Relaxed structures: P4/mbm V3B2(201) on P42/mnm SnO2(100)

1 cell of V3B2(201) on 3 of SnO2(100), with [010] along [01-1]; the film is strained by +1.5% and −4.6% in the plane and +0.7% along its normal. The learned potential PET-MAD placed the film on the substrate, for up to three pairs of terminations. DFT then relaxed up to 6 Å on each side of the interface, with the rest of the substrate held and the rest of the film rigid, and the same atoms of each slab alone.

The interface (24 B, 48 O, 24 Sn and 36 V atoms), relaxed in r2SCAN+rVV10:
132
Lattice="3.2048 4.7519 0 -6.4097 4.7519 0 0 0 44.8" pbc="T T F"
O -0.001 1.725 6.916
O -3.206 6.477 6.916
O -0.001 6.477 6.916
Sn -1.603 2.321 7.95
Sn -4.808 7.073 7.95
Sn -1.603 7.073 7.95
O -3.205 3.425 8.809
O 0 3.425 8.809
O -3.205 8.177 8.809
O -4.809 5.725 9.467
O -1.604 5.725 9.467
O 1.601 5.725 9.467
Sn -0.001 0.005 10.352
Sn -3.206 4.757 10.352
Sn -0.001 4.757 10.352
O -4.809 3.822 11.26
O -1.604 3.822 11.26
O 1.601 3.822 11.26
O 0 1.451 11.811
O -3.205 6.203 11.811
O 0 6.203 11.811
Sn -1.602 2.376 12.724
Sn 1.602 2.376 12.724
Sn -1.602 7.128 12.724
O -3.205 3.299 13.648
O 0 3.3 13.648
O -3.205 8.052 13.648
O -4.807 5.676 14.176
O -1.602 5.676 14.176
O 1.602 5.676 14.176
Sn 0 0 15.1
Sn -3.205 4.752 15.1
Sn 0 4.752 15.1
O -4.807 3.828 16.023
O -1.602 3.828 16.023
O 1.602 3.828 16.023
O 0 1.452 16.552
O -3.205 6.204 16.552
O 0 6.204 16.552
Sn -1.602 2.376 17.476
Sn 1.602 2.376 17.476
Sn -1.602 7.128 17.476
O -3.205 3.299 18.399
O 0 3.3 18.399
O -3.205 8.052 18.399
O -4.807 5.676 18.928
O -1.602 5.676 18.928
O 1.602 5.676 18.928
Sn 0 0 19.852
Sn -3.205 4.752 19.852
Sn 0 4.752 19.852
O -4.815 3.838 20.812
O -1.601 3.841 20.795
O 1.602 3.847 20.805
O -0.022 1.469 21.28
O -3.188 6.204 21.326
O -0.015 6.203 21.299
Sn -1.63 2.372 22.217
Sn 1.593 2.363 22.188
Sn -1.591 7.103 22.263
O -0.009 3.172 23.234
O -3.217 3.281 23.181
O -3.217 7.964 23.257
O -4.851 5.592 23.56
O 1.543 5.611 23.637
O -1.552 5.52 23.693
Sn -0.031 0.064 24.541
Sn -3.244 4.826 24.604
Sn 0.019 4.593 24.698
O -1.14 7.305 25.717
O -1.722 3.158 25.865
O -3.993 7.131 25.948
B -0.967 6.312 26.703
B -0.049 0.494 26.753
V -1.946 1.515 26.911
V -3.23 3.674 27.046
V -2.503 7.892 26.979
V 1.563 3.66 27.082
V -0.77 4.152 27.356
V -4.428 5.827 27.365
B 0.039 2.01 27.575
B -2.273 5.71 27.671
B -4.729 3.997 28.741
B 0.781 5.054 28.73
V -0.276 0.228 28.93
V -0.747 6.661 28.927
V -1.52 2.41 29.169
V -3.136 7.158 29.21
V 0.903 2.908 29.464
V -2.76 4.587 29.493
B -4.706 5.561 29.638
B -0.612 4.5 29.651
B -3.054 2.754 30.815
B 2.465 3.82 30.818
V -4.996 3.731 30.987
V 0.946 5.409 30.984
V 0.165 1.168 31.274
V -1.438 5.912 31.28
V -1.079 3.344 31.564
V -3.821 6.418 31.56
B 1.073 3.266 31.731
B -3.019 4.315 31.727
B -1.371 1.522 32.9
B -2.264 7.324 32.898
V -3.32 2.487 33.057
V 2.634 4.178 33.069
V -4.561 4.674 33.349
V 0.248 4.678 33.349
V 0.606 2.114 33.639
V -2.142 5.173 33.632
B -1.346 3.076 33.806
B -3.652 6.785 33.809
B -6.095 5.034 34.959
B -0.578 6.083 34.96
V -1.639 1.244 35.137
V -2.086 7.699 35.157
V -2.868 3.423 35.457
V 1.947 3.427 35.452
V -0.434 3.926 35.672
V -4.113 5.609 35.681
B 0.33 1.835 35.862
B -1.969 5.55 35.875
V -6.302 4.793 37.124
V -0.405 6.374 37.141
B -4.4 3.779 37.177
B 1.145 4.83 37.171
V -1.165 2.227 37.547
V -2.808 6.907 37.55
V 1.222 2.618 37.67
V -2.372 4.419 37.699
B -0.279 4.272 37.893
B -4.346 5.366 37.896

The strained slab of P4/mbm V3B2(201) alone (24 B and 36 V atoms), relaxed in r2SCAN+rVV10:
60
Lattice="3.2048 4.7519 0 -6.4097 4.7519 0 0 0 25.6" pbc="T T F"
B -0.028 0.426 7.2
B -0.917 6.234 7.196
V 1.174 6.112 7.399
V -2.416 7.923 7.41
V -3.234 3.565 7.534
V 1.596 3.631 7.537
B -0.01 2.014 7.899
B -2.35 5.71 7.912
V -0.792 4.14 7.964
V -4.498 5.742 7.983
B -4.731 3.942 9.235
B 0.769 4.984 9.227
V 2.915 4.918 9.417
V -0.76 6.604 9.424
V -1.538 2.351 9.646
V -3.141 7.112 9.649
V 0.888 2.836 9.942
V -2.766 4.538 9.961
B -0.624 4.45 10.146
B -4.718 5.501 10.148
B -3.062 2.706 11.298
B 2.45 3.75 11.297
V 0.936 5.354 11.468
V -1.804 8.423 11.461
V 0.151 1.106 11.757
V -1.448 5.861 11.759
V -1.091 3.284 12.046
V -3.827 6.363 12.038
B 1.062 3.207 12.215
B -3.032 4.26 12.211
B -1.382 1.465 13.384
B -2.275 7.267 13.381
V -0.126 7.182 13.541
V 2.623 4.121 13.552
V -4.572 4.617 13.832
V 0.237 4.621 13.832
V 0.595 2.057 14.123
V -2.153 5.117 14.116
B -1.356 3.019 14.29
B -3.663 6.728 14.293
B -6.106 4.977 15.443
B -0.589 6.027 15.444
V 1.555 5.94 15.62
V -2.097 7.643 15.641
V -2.879 3.366 15.941
V 1.937 3.371 15.935
V -0.445 3.869 16.155
V -4.124 5.552 16.164
B 0.319 1.778 16.346
B -1.98 5.493 16.359
V -6.313 4.736 17.608
V -0.416 6.317 17.625
B -4.41 3.722 17.661
B 1.134 4.773 17.654
V -1.175 2.17 18.031
V -2.818 6.85 18.033
V 1.211 2.561 18.154
V -2.383 4.362 18.183
B -0.289 4.215 18.376
B -4.357 5.309 18.38
